Relaxed structures: Pnma Cr3C(010) on P63/mmc Hf2S(0001)

4 cells of Cr3C(010) on 9 of Hf2S(0001), with [10-2] along [11-20]; the film is strained by −2.2% and −2.7% in the plane and +2.7% along its normal. The learned potential PET-MAD placed the film on the substrate, for up to three pairs of terminations. DFT then relaxed up to 6 Å on each side of the interface, with the rest of the substrate held and the rest of the film rigid, and the same atoms of each slab alone.

The interface (32 C, 96 Cr, 36 Hf and 18 S atoms), relaxed in r2SCAN+rVV10:
182
Lattice="10.0973 0 0 -5.0486 8.7445 0 0 0 38.4" pbc="T T F"
S 1.681 2.911 7.272
S 5.047 2.911 7.272
S 8.412 2.911 7.272
S -0.002 5.826 7.272
S 3.364 5.826 7.272
S 6.73 5.826 7.272
S -1.685 8.741 7.272
S 1.681 8.741 7.272
S 5.047 8.741 7.272
Hf 0.001 1.94 8.807
Hf 3.367 1.94 8.807
Hf 6.732 1.94 8.807
Hf -1.682 4.855 8.807
Hf 1.684 4.855 8.807
Hf 5.049 4.855 8.807
Hf -3.365 7.77 8.807
Hf 0.001 7.77 8.807
Hf 3.367 7.77 8.807
Hf 1.683 0.971 11.216
Hf 5.048 0.971 11.216
Hf 8.414 0.971 11.216
Hf 0 3.886 11.216
Hf 3.366 3.886 11.216
Hf 6.731 3.886 11.216
Hf -1.683 6.801 11.216
Hf 1.683 6.801 11.216
Hf 5.048 6.801 11.216
S -1.667 2.931 12.946
S 0.025 0.013 12.963
S 1.693 2.915 12.975
S 5.039 2.901 12.958
S -3.372 5.848 12.973
S -0.032 5.836 12.99
S 3.351 5.822 12.958
S -1.675 8.712 12.985
S 1.69 8.739 12.965
Hf 5.06 0.944 14.712
Hf 1.766 0.976 14.722
Hf 8.447 1.002 14.668
Hf 0.03 3.9 14.713
Hf 3.385 3.884 14.719
Hf 6.732 3.885 14.653
Hf 1.663 6.79 14.713
Hf 4.987 6.836 14.694
Hf -1.765 6.751 14.823
Hf 0.117 1.821 17.034
Hf 6.762 1.955 17.009
Hf 5.238 4.97 17.064
Hf 3.141 7.993 17.091
Hf -1.687 4.549 17.206
Hf 1.819 4.947 17.25
Hf 0.003 7.673 17.185
Hf -3.663 7.833 17.181
Hf 3.581 2.132 17.268
Cr -1.952 6.752 18.741
Cr 3.864 6.775 19.149
Cr 6.387 0.352 19.203
Cr 2.166 0.785 19.198
Cr 0.018 2.803 19.249
Cr 6.044 3.175 19.23
Cr 3.874 4.512 19.224
Cr -0.141 5.409 19.217
Cr 0.056 0.163 19.652
Cr 8.092 1.855 19.68
Cr 5.934 6.051 19.754
Cr 1.554 6.739 19.77
Cr 1.862 3.909 19.889
Cr -2.325 4.49 19.937
Cr -0.753 8.365 19.902
Cr 4.001 2.218 19.981
C -0.48 1.51 21.038
C 4.853 7.386 20.965
Cr 1.523 1.796 21.149
C 0.885 5.205 21.137
Cr -3.004 7.916 21.081
Cr 2.996 8.421 21.092
C 3.249 0.766 21.232
Cr 5.985 1.427 21.196
C 7.188 3.004 21.193
Cr -0.401 3.598 21.228
C 3.473 3.795 21.242
Cr 5.443 4.026 21.229
Cr 3.516 5.824 21.213
Cr -0.857 6.251 21.214
C 0.934 8.15 21.156
C -2.802 5.941 21.316
Cr 0.069 0.06 22.361
Cr 8.242 1.834 22.42
Cr 3.861 2.24 22.444
Cr 1.917 4.048 22.436
Cr 5.695 6.246 22.424
Cr 1.411 6.641 22.401
Cr -2.397 4.429 22.505
Cr -0.612 8.407 22.451
Cr 6.695 0.13 23.229
Cr 2.333 0.535 23.228
Cr 0.375 2.325 23.277
Cr 6.137 2.722 23.265
Cr 4.155 4.512 23.266
Cr -0.146 4.953 23.278
Cr -2.165 6.703 23.254
Cr 3.624 7.135 23.288
Cr 8.937 0.588 24.532
C 0.831 0.828 24.531
Cr 4.634 1.018 24.531
C 7.206 1.586 24.536
Cr 2.626 2.774 24.532
C 4.617 3.014 24.531
Cr -1.677 3.204 24.531
C 0.895 3.772 24.536
Cr 6.412 4.96 24.532
C -1.694 5.2 24.531
Cr 2.11 5.39 24.531
C 4.681 5.958 24.536
Cr 0.102 7.146 24.532
C 2.093 7.386 24.531
Cr -4.201 7.576 24.531
C -1.629 8.144 24.536
Cr 6.639 0.128 25.829
Cr 2.38 0.573 25.825
Cr 0.329 2.314 25.829
Cr 6.167 2.759 25.825
Cr 4.115 4.5 25.829
Cr -0.144 4.945 25.825
Cr -2.196 6.686 25.829
Cr 3.642 7.131 25.825
Cr 0.14 0.059 26.605
Cr 8.185 1.799 26.605
Cr 3.926 2.245 26.605
Cr 1.874 3.986 26.605
Cr -2.384 4.432 26.605
Cr 5.661 6.172 26.605
Cr 1.402 6.618 26.605
Cr -0.65 8.358 26.605
C 3.347 0.783 27.896
Cr 5.934 1.379 27.917
C -0.35 1.563 27.892
Cr 1.626 1.806 27.917
C 7.134 2.969 27.896
Cr -0.377 3.566 27.917
C 3.437 3.749 27.892
Cr 5.412 3.992 27.917
C 0.823 5.155 27.896
Cr 3.409 5.752 27.917
C -2.874 5.935 27.892
Cr -0.899 6.178 27.917
C 4.609 7.341 27.896
Cr -2.901 7.938 27.917
C 0.912 8.121 27.892
Cr 2.888 8.364 27.917
Cr 0.108 0.054 29.161
Cr 8.211 1.816 29.162
Cr 3.895 2.241 29.161
Cr 1.9 4.003 29.162
Cr -2.416 4.427 29.161
Cr 5.687 6.189 29.162
Cr 1.371 6.613 29.161
Cr -0.624 8.375 29.162
Cr 6.635 0.133 30.045
Cr 2.353 0.575 30.047
Cr 0.324 2.319 30.045
Cr 6.139 2.761 30.047
Cr 4.11 4.505 30.045
Cr -0.172 4.947 30.047
Cr -2.2 6.691 30.045
Cr 3.615 7.133 30.047
Cr 8.915 0.457 31.131
C 0.724 0.713 31.067
Cr 4.715 0.951 31.132
C 7.332 1.611 31.066
Cr 2.604 2.643 31.131
C 4.51 2.9 31.067
Cr -1.596 3.137 31.132
C 1.021 3.797 31.066
Cr 6.391 4.829 31.131
C -1.801 5.086 31.067
Cr 2.191 5.323 31.132
C 4.807 5.984 31.066
Cr 0.08 7.015 31.131
C 1.986 7.272 31.067
Cr -4.12 7.509 31.132
C -1.504 8.17 31.066

The strained slab of Pnma Cr3C(010) alone (32 C and 96 Cr atoms), relaxed in r2SCAN+rVV10:
128
Lattice="10.0973 0 0 -5.0486 8.7445 0 0 0 25.6" pbc="T T F"
Cr 6.375 0.234 6.789
Cr 2.43 0.879 6.794
Cr 0.065 2.42 6.789
Cr 6.217 3.065 6.794
Cr 3.851 4.606 6.789
Cr -0.094 5.251 6.794
Cr -2.46 6.793 6.789
Cr 3.692 7.437 6.794
Cr 0.264 0.133 7.485
Cr 8.103 1.746 7.485
Cr 4.05 2.32 7.485
Cr 1.792 3.933 7.485
Cr -2.261 4.506 7.485
Cr 5.578 6.119 7.485
Cr 1.526 6.692 7.485
Cr -0.732 8.305 7.485
Cr 5.929 1.403 8.742
Cr 1.647 1.847 8.742
Cr -0.382 3.589 8.742
Cr 5.433 4.033 8.742
Cr 3.405 5.775 8.742
Cr -0.877 6.22 8.742
Cr -2.906 7.961 8.742
Cr 2.909 8.406 8.742
C 3.366 0.821 8.778
C -0.357 1.587 8.783
C 7.153 3.007 8.778
C 3.43 3.773 8.783
C 0.842 5.193 8.778
C -2.881 5.959 8.783
C 4.628 7.379 8.778
C 0.905 8.146 8.783
Cr 0.1 0.087 10.041
Cr 8.222 1.863 10.042
Cr 3.886 2.273 10.041
Cr 1.911 4.049 10.042
Cr -2.425 4.46 10.041
Cr 5.698 6.235 10.042
Cr 1.362 6.646 10.041
Cr -0.613 8.421 10.042
Cr 6.676 0.152 10.85
Cr 0.365 2.338 10.85
Cr 4.151 4.524 10.85
Cr -2.159 6.71 10.85
Cr 2.353 0.57 10.855
Cr 6.139 2.756 10.855
Cr -0.172 4.943 10.855
Cr 3.615 7.129 10.855
Cr 8.931 0.6 12.128
C 0.824 0.84 12.127
Cr 4.628 1.03 12.127
C 7.2 1.598 12.132
Cr 2.62 2.786 12.128
C 4.611 3.026 12.127
Cr -1.683 3.216 12.127
C 0.889 3.784 12.132
Cr 6.406 4.972 12.128
C -1.7 5.212 12.127
Cr 2.103 5.402 12.127
C 4.675 5.971 12.132
Cr 0.095 7.158 12.128
C 2.087 7.398 12.127
Cr -4.207 7.588 12.127
C -1.636 8.157 12.132
Cr 6.633 0.14 13.425
Cr 2.374 0.585 13.421
Cr 0.322 2.326 13.425
Cr 6.16 2.771 13.421
Cr 4.109 4.513 13.425
Cr -0.15 4.957 13.421
Cr -2.202 6.699 13.425
Cr 3.636 7.144 13.421
Cr 0.134 0.072 14.201
Cr 8.179 1.812 14.201
Cr 3.92 2.258 14.201
Cr 1.868 3.998 14.201
Cr -2.391 4.444 14.201
Cr 5.655 6.184 14.201
Cr 1.396 6.63 14.201
Cr -0.656 8.37 14.201
C 3.341 0.795 15.492
Cr 5.927 1.392 15.513
C -0.356 1.575 15.488
Cr 1.619 1.818 15.514
C 7.127 2.982 15.492
Cr -0.383 3.578 15.513
C 3.431 3.761 15.488
Cr 5.406 4.004 15.514
C 0.817 5.168 15.492
Cr 3.403 5.764 15.513
C -2.88 5.947 15.488
Cr -0.905 6.19 15.514
C 4.603 7.354 15.492
Cr -2.908 7.95 15.513
C 0.906 8.133 15.488
Cr 2.882 8.376 15.514
Cr 0.102 0.067 16.758
Cr 8.205 1.829 16.758
Cr 3.889 2.253 16.758
Cr 1.894 4.015 16.758
Cr -2.422 4.439 16.758
Cr 5.681 6.201 16.758
Cr 1.364 6.625 16.758
Cr -0.63 8.387 16.758
Cr 6.628 0.145 17.641
Cr 2.346 0.587 17.643
Cr 0.318 2.331 17.641
Cr 6.133 2.773 17.643
Cr 4.104 4.517 17.641
Cr -0.178 4.96 17.643
Cr -2.207 6.703 17.641
Cr 3.609 7.146 17.643
Cr 8.909 0.469 18.727
C 0.717 0.726 18.663
Cr 4.709 0.963 18.728
C 7.325 1.624 18.662
Cr 2.598 2.655 18.727
C 4.504 2.912 18.663
Cr -1.602 3.15 18.728
C 1.014 3.81 18.662
Cr 6.385 4.841 18.727
C -1.807 5.098 18.663
Cr 2.184 5.336 18.728
C 4.801 5.996 18.662
Cr 0.074 7.028 18.727
C 1.98 7.284 18.663
Cr -4.126 7.522 18.728
C -1.51 8.182 18.662

The interface (32 C, 96 Cr, 36 Hf and 18 S atoms), relaxed in r2SCAN+rVV10:
182
Lattice="10.0973 0 0 -5.0486 8.7445 0 0 0 38.4" pbc="T T F"
S 1.681 2.911 7.248
S 5.047 2.911 7.248
S 8.412 2.911 7.248
S -0.002 5.826 7.248
S 3.364 5.826 7.248
S 6.73 5.826 7.248
S -1.685 8.741 7.248
S 1.681 8.741 7.248
S 5.047 8.741 7.248
Hf 0.001 1.94 8.783
Hf 3.367 1.94 8.783
Hf 6.732 1.94 8.783
Hf -1.682 4.855 8.783
Hf 1.684 4.855 8.783
Hf 5.049 4.855 8.783
Hf -3.365 7.77 8.783
Hf 0.001 7.77 8.783
Hf 3.367 7.77 8.783
Hf 1.683 0.971 11.192
Hf 5.048 0.971 11.192
Hf 8.414 0.971 11.192
Hf 0 3.886 11.192
Hf 3.366 3.886 11.192
Hf 6.731 3.886 11.192
Hf -1.683 6.801 11.192
Hf 1.683 6.801 11.192
Hf 5.048 6.801 11.192
S 3.378 0.016 12.935
S 6.723 0.018 12.936
S -1.683 2.929 12.946
S -3.352 5.816 12.928
S 0.003 5.826 12.927
S 3.337 5.781 12.941
S -5.036 8.733 12.928
S 1.689 2.913 12.971
S 5.032 2.945 12.986
Hf 8.451 0.975 14.644
Hf 5.02 6.719 14.608
Hf 1.706 0.941 14.69
Hf 5.037 1.015 14.711
Hf -0.007 3.916 14.688
Hf 6.764 3.921 14.724
Hf -1.663 6.809 14.653
Hf 1.68 6.827 14.657
Hf 3.313 3.843 14.797
Hf -3.568 7.524 16.937
Hf 3.499 7.843 16.947
Hf 0.134 1.965 17.028
Hf 6.799 1.836 17.125
Hf 0.003 7.888 17.054
Hf -1.641 5.079 17.223
Hf 1.519 5.12 17.175
Hf 5.179 4.688 17.28
Hf 3.243 1.561 17.454
C 6.753 5.747 18.697
C 1.636 2.021 19.149
Cr 2.482 3.744 19.131
Cr 2.26 7.659 19.128
C -0.962 8.616 19.128
Cr 7.451 3.74 19.221
Cr 4.955 6.654 19.164
Cr -2.549 7.627 19.164
C 4.068 8.356 19.206
Cr -0.206 2.846 19.326
Cr 4.891 2.771 19.291
C 4.22 4.639 19.338
C -0.814 4.665 19.349
C 1.745 5.802 19.343
Cr -0.087 6.67 19.32
C 6.639 2.036 19.352
Cr 0.747 0.387 19.613
Cr 5.741 0.442 19.824
Cr 8.328 1.261 19.783
Cr 3.189 1.279 20.326
Cr 5.821 4.931 20.467
Cr -1.974 5.737 20.479
Cr 0.695 4.838 20.641
Cr 3.228 5.716 20.652
Cr 1.373 2.619 21.184
Cr 3.936 3.537 21.218
Cr -1.074 7.901 21.203
Cr 3.979 7.94 21.233
Cr 6.51 2.615 21.274
Cr -1.216 3.52 21.266
Cr 1.379 7.088 21.261
Cr -3.735 7.158 21.303
Cr 7.173 0.493 22.339
Cr -0.407 1.317 22.289
Cr 2.086 0.462 22.39
Cr 4.692 1.31 22.379
C 2.926 2.294 22.452
C 0.383 3.835 22.536
C 5.452 3.855 22.505
C -2.147 6.754 22.487
C 2.915 6.753 22.54
C 7.966 2.3 22.634
Cr 2.143 4.868 22.596
Cr 7.177 4.898 22.573
Cr -0.389 5.728 22.559
Cr 4.678 5.717 22.581
C 0.377 8.232 22.591
C -4.709 8.253 22.671
Cr 1.386 2.624 23.779
Cr 6.406 2.637 23.836
Cr -1.111 3.5 23.82
Cr 3.925 3.465 23.787
Cr -3.647 7.055 23.841
Cr 1.396 7.061 23.819
Cr -1.172 7.932 23.815
Cr 3.856 7.945 23.849
Cr 0.683 0.457 24.582
Cr 5.732 0.457 24.582
Cr 3.216 1.364 24.583
Cr 8.265 1.364 24.583
Cr 0.683 4.829 24.582
Cr 5.732 4.829 24.582
Cr -1.833 5.736 24.583
Cr 3.216 5.736 24.583
C 4.197 0.144 25.874
C 9.246 0.144 25.874
C 1.677 1.673 25.878
C 6.726 1.673 25.878
Cr -0.057 2.657 25.879
Cr 4.991 2.657 25.879
Cr 2.468 3.515 25.876
Cr 7.517 3.515 25.876
C -0.851 4.516 25.874
C 4.197 4.516 25.874
C -3.372 6.045 25.878
C 1.677 6.045 25.878
Cr -0.057 7.029 25.879
Cr 4.991 7.029 25.879
Cr -2.58 7.887 25.876
Cr 2.468 7.887 25.876
Cr 0.689 0.469 27.139
Cr 5.738 0.469 27.139
Cr 3.212 1.337 27.142
Cr 8.261 1.337 27.142
Cr 0.689 4.841 27.139
Cr 5.738 4.841 27.139
Cr -1.837 5.71 27.142
Cr 3.212 5.71 27.142
Cr 1.401 2.664 27.959
Cr 6.449 2.664 27.959
Cr -1.122 3.512 27.96
Cr 3.926 3.512 27.96
Cr -3.648 7.036 27.959
Cr 1.401 7.036 27.959
Cr -1.122 7.885 27.96
Cr 3.926 7.885 27.96
Cr 2.157 0.46 29.231
Cr 7.206 0.46 29.231
Cr -0.368 1.34 29.233
Cr 4.68 1.34 29.233
C 2.908 2.365 29.247
C 7.957 2.365 29.247
C 0.384 3.808 29.249
C 5.433 3.808 29.249
Cr 2.157 4.832 29.231
Cr 7.206 4.832 29.231
Cr -0.368 5.712 29.233
Cr 4.68 5.712 29.233
C -2.141 6.737 29.247
C 2.908 6.737 29.247
C -4.664 8.18 29.249
C 0.384 8.18 29.249
Cr 1.36 2.534 30.579
Cr 6.409 2.534 30.579
Cr -1.163 3.639 30.578
Cr 3.885 3.639 30.578
Cr -3.689 6.907 30.579
Cr 1.36 6.907 30.579
Cr -1.163 8.011 30.578
Cr 3.885 8.011 30.578
Cr 1.113 0.389 31.13
Cr 6.162 0.389 31.13
Cr 3.634 1.415 31.132
Cr 8.683 1.415 31.132
Cr 1.113 4.761 31.13
Cr 6.162 4.761 31.13
Cr -1.414 5.788 31.132
Cr 3.634 5.788 31.132

The strained slab of Pnma Cr3C(010) alone (32 C and 96 Cr atoms), relaxed in r2SCAN+rVV10:
128
Lattice="10.0973 0 0 -5.0486 8.7445 0 0 0 25.6" pbc="T T F"
C 4.15 0.005 6.912
C 9.199 0.005 6.912
C 1.627 1.804 6.91
C 6.675 1.804 6.91
Cr -0.16 2.606 6.854
Cr 4.889 2.606 6.854
Cr 2.364 3.576 6.852
Cr 7.413 3.576 6.852
C -0.899 4.377 6.912
C 4.15 4.377 6.912
C -3.422 6.177 6.91
C 1.627 6.177 6.91
Cr -0.16 6.978 6.854
Cr 4.889 6.978 6.854
Cr -2.685 7.949 6.852
Cr 2.364 7.949 6.852
Cr 0.668 0.496 7.945
Cr 5.717 0.496 7.945
Cr 3.191 1.312 7.949
Cr 8.24 1.312 7.949
Cr 0.668 4.869 7.945
Cr 5.717 4.869 7.945
Cr -1.858 5.685 7.949
Cr 3.191 5.685 7.949
Cr 1.353 2.698 8.835
Cr 6.402 2.698 8.835
Cr -1.172 3.484 8.838
Cr 3.877 3.484 8.838
Cr -3.695 7.07 8.835
Cr 1.353 7.07 8.835
Cr -1.172 7.856 8.838
Cr 3.877 7.856 8.838
Cr 2.113 0.481 10.085
Cr 7.162 0.481 10.085
Cr -0.408 1.322 10.086
Cr 4.64 1.322 10.086
C 2.879 2.312 10.135
C 7.928 2.312 10.135
C 0.354 3.862 10.139
C 5.402 3.862 10.139
Cr 2.113 4.854 10.085
Cr 7.162 4.854 10.085
Cr -0.408 5.694 10.086
Cr 4.64 5.694 10.086
C -2.169 6.685 10.135
C 2.879 6.685 10.135
C -4.695 8.234 10.139
C 0.354 8.234 10.139
Cr 1.355 2.663 11.411
Cr 6.403 2.663 11.411
Cr -1.169 3.505 11.417
Cr 3.88 3.505 11.417
Cr -3.694 7.036 11.411
Cr 1.355 7.036 11.411
Cr -1.169 7.878 11.417
Cr 3.88 7.878 11.417
Cr 0.652 0.448 12.178
Cr 5.7 0.448 12.178
Cr 3.185 1.355 12.178
Cr 8.233 1.355 12.178
Cr 0.652 4.821 12.178
Cr 5.7 4.821 12.178
Cr -1.864 5.728 12.178
Cr 3.185 5.728 12.178
C 4.166 0.136 13.47
C 9.214 0.136 13.47
C 1.646 1.665 13.473
C 6.694 1.665 13.473
Cr -0.089 2.649 13.474
Cr 4.96 2.649 13.474
Cr 2.437 3.506 13.471
Cr 7.486 3.506 13.471
C -0.883 4.508 13.47
C 4.166 4.508 13.47
C -3.403 6.037 13.473
C 1.646 6.037 13.473
Cr -0.089 7.021 13.474
Cr 4.96 7.021 13.474
Cr -2.612 7.879 13.471
Cr 2.437 7.879 13.471
Cr 0.657 0.461 14.734
Cr 5.706 0.461 14.734
Cr 3.18 1.329 14.738
Cr 8.229 1.329 14.738
Cr 0.658 4.833 14.734
Cr 5.706 4.833 14.734
Cr -1.868 5.701 14.738
Cr 3.18 5.701 14.738
Cr 1.369 2.656 15.555
Cr 6.418 2.656 15.555
Cr -1.154 3.504 15.556
Cr 3.895 3.504 15.556
Cr -3.679 7.028 15.555
Cr 1.369 7.028 15.555
Cr -1.154 7.876 15.556
Cr 3.895 7.876 15.556
Cr 2.126 0.452 16.827
Cr 7.174 0.452 16.827
Cr -0.4 1.332 16.829
Cr 4.649 1.332 16.829
C 2.877 2.356 16.842
C 7.925 2.356 16.842
C 0.353 3.8 16.845
C 5.401 3.8 16.845
Cr 2.126 4.824 16.827
Cr 7.174 4.824 16.827
Cr -0.4 5.704 16.829
Cr 4.649 5.704 16.829
C -2.172 6.729 16.842
C 2.876 6.729 16.842
C -4.696 8.172 16.845
C 0.353 8.172 16.845
Cr 1.328 2.526 18.175
Cr 6.377 2.526 18.175
Cr -1.195 3.631 18.173
Cr 3.854 3.631 18.173
Cr -3.72 6.898 18.175
Cr 1.328 6.898 18.175
Cr -1.195 8.003 18.173
Cr 3.854 8.003 18.173
Cr 1.082 0.381 18.726
Cr 6.13 0.381 18.726
Cr 3.603 1.407 18.728
Cr 8.651 1.407 18.728
Cr 1.082 4.753 18.726
Cr 6.13 4.753 18.726
Cr -1.446 5.779 18.728
Cr 3.603 5.779 18.728

The interface (32 C, 96 Cr, 36 Hf and 18 S atoms), relaxed in r2SCAN+rVV10:
182
Lattice="10.0973 0 0 -5.0486 8.7445 0 0 0 38.4" pbc="T T F"
S 1.681 2.911 7.203
S 5.047 2.911 7.203
S 8.412 2.911 7.203
S -0.002 5.826 7.203
S 3.364 5.826 7.203
S 6.73 5.826 7.203
S -1.685 8.741 7.203
S 1.681 8.741 7.203
S 5.047 8.741 7.203
Hf 0.001 1.94 8.737
Hf 3.367 1.94 8.737
Hf 6.732 1.94 8.737
Hf -1.682 4.855 8.737
Hf 1.684 4.855 8.737
Hf 5.049 4.855 8.737
Hf -3.365 7.77 8.737
Hf 0.001 7.77 8.737
Hf 3.367 7.77 8.737
Hf 1.683 0.971 11.147
Hf 5.048 0.971 11.147
Hf 8.414 0.971 11.147
Hf 0 3.886 11.147
Hf 3.366 3.886 11.147
Hf 6.731 3.886 11.147
Hf -1.683 6.801 11.147
Hf 1.683 6.801 11.147
Hf 5.048 6.801 11.147
S 3.369 0.005 12.861
S -1.681 2.923 12.889
S 1.694 2.939 12.901
S 4.981 2.886 12.913
S 6.719 5.805 12.854
S 0.062 5.863 12.901
S 1.712 8.74 12.946
S 5.042 8.741 12.883
S 3.334 5.812 12.955
Hf -1.678 6.774 14.529
Hf 5.023 0.893 14.649
Hf 1.689 0.993 14.583
Hf 6.63 3.822 14.588
Hf 0.02 3.953 14.617
Hf 5.068 6.762 14.6
Hf 8.508 1.046 14.667
Hf 3.285 3.849 14.788
Hf 1.794 6.903 14.829
Hf -1.954 4.733 16.815
Hf -3.266 7.773 16.8
Hf 3.435 1.653 17.146
Hf 6.768 1.795 17.081
Hf 0.402 2.204 17.053
Hf 5.082 4.897 17.123
Hf -0.331 7.382 17.138
Hf 3.936 8.04 17.184
Hf 1.396 5.043 17.294
Cr 2.086 7.26 18.738
Cr 3.131 3.941 18.812
Cr 5.418 0.178 18.995
Cr 0.956 0.344 18.977
Cr -1.175 2.161 19.013
Cr -3.427 6.481 18.977
Cr 4.98 2.632 19.066
Cr -1.113 4.654 19.095
C 2.069 5.482 19.74
Cr 6.386 4.21 19.818
Cr -1.785 8.217 19.775
Cr 2.484 2.034 19.928
Cr 4.233 6.07 19.912
Cr 0.725 3.931 20.011
Cr 0.26 6.427 19.974
Cr 6.982 1.644 20.094
Cr 3.819 8.673 20.114
C 0.529 1.896 20.185
C -1.785 6.281 20.232
C 5.492 7.589 20.191
C 4.209 1.123 20.306
C 4.488 4.167 20.341
C 1.829 8.43 20.299
C 8.038 3.32 20.375
Cr 2.824 4.348 21.346
Cr 2.299 6.829 21.347
Cr 1.087 0.333 21.421
Cr -3.457 6.461 21.396
Cr -0.915 2.148 21.516
Cr 4.83 2.579 21.48
Cr -1.394 4.781 21.487
Cr 0.296 8.682 21.486
Cr 3.263 0.819 22.149
Cr -1.184 6.994 22.14
Cr 4.556 7.407 22.15
Cr 7.618 0.396 22.206
Cr 1.306 2.614 22.155
Cr 7.073 3.036 22.197
Cr 5.123 4.834 22.169
Cr 0.774 5.198 22.253
Cr -0.201 0.852 23.486
C 1.783 1.136 23.496
Cr 5.57 1.29 23.482
C 8.136 1.874 23.484
Cr 3.564 3.025 23.458
C 5.557 3.324 23.503
Cr -0.737 3.473 23.509
C 1.856 4.063 23.491
Cr -2.736 5.239 23.482
C -0.753 5.506 23.513
Cr 3.075 5.653 23.455
C 5.625 6.272 23.492
Cr 1.053 7.415 23.483
C 3.04 7.669 23.49
Cr -3.243 7.843 23.461
C -0.706 8.441 23.494
Cr 7.586 0.425 24.772
Cr 3.327 0.87 24.768
Cr 1.275 2.611 24.772
Cr 7.113 3.056 24.768
Cr 5.062 4.797 24.772
Cr 0.802 5.242 24.768
Cr -1.249 6.983 24.772
Cr 4.589 7.428 24.768
Cr 1.086 0.357 25.548
Cr -0.965 2.097 25.547
Cr 4.873 2.543 25.548
Cr 2.821 4.283 25.547
Cr -1.438 4.729 25.548
Cr -3.49 6.469 25.547
Cr 2.349 6.915 25.548
Cr 0.297 8.655 25.547
C 4.312 1.08 26.848
Cr 6.865 1.671 26.832
C 0.589 1.845 26.843
Cr 2.586 2.114 26.831
C 8.098 3.266 26.848
Cr 0.554 3.857 26.832
C 4.376 4.031 26.843
Cr 6.372 4.3 26.831
C 1.788 5.453 26.848
Cr 4.341 6.043 26.832
C -1.935 6.217 26.843
Cr 0.061 6.486 26.831
C 5.574 7.639 26.848
Cr -1.97 8.229 26.832
C 1.852 8.403 26.843
Cr 3.848 8.672 26.831
Cr 1.08 0.365 28.136
Cr -0.96 2.098 28.136
Cr 4.866 2.551 28.136
Cr 2.826 4.284 28.136
Cr -1.444 4.737 28.136
Cr -3.485 6.47 28.136
Cr 2.342 6.923 28.136
Cr 0.302 8.656 28.136
Cr 7.578 0.417 28.915
Cr 3.313 0.868 28.911
Cr 1.268 2.603 28.915
Cr 7.1 3.054 28.911
Cr 5.054 4.789 28.915
Cr 0.789 5.24 28.911
Cr -1.257 6.975 28.915
Cr 4.575 7.426 28.911
C 1.735 1.057 30.147
C 8.209 1.881 30.143
C 5.522 3.243 30.147
C 1.898 4.067 30.143
C -0.789 5.43 30.147
C 5.684 6.253 30.143
C 2.997 7.616 30.147
C -0.627 8.439 30.143
Cr -0.217 0.837 30.279
Cr 5.585 1.276 30.281
Cr 3.57 3.023 30.279
Cr -0.725 3.462 30.281
Cr -2.741 5.209 30.279
Cr 3.061 5.648 30.281
Cr 1.045 7.395 30.279
Cr -3.25 7.834 30.281
Cr 7.479 0.432 31.245
Cr 3.356 0.967 31.245
Cr 1.168 2.619 31.245
Cr 7.143 3.153 31.245
Cr 4.954 4.805 31.245
Cr 0.832 5.339 31.245
Cr -1.356 6.991 31.245
Cr 4.618 7.525 31.245
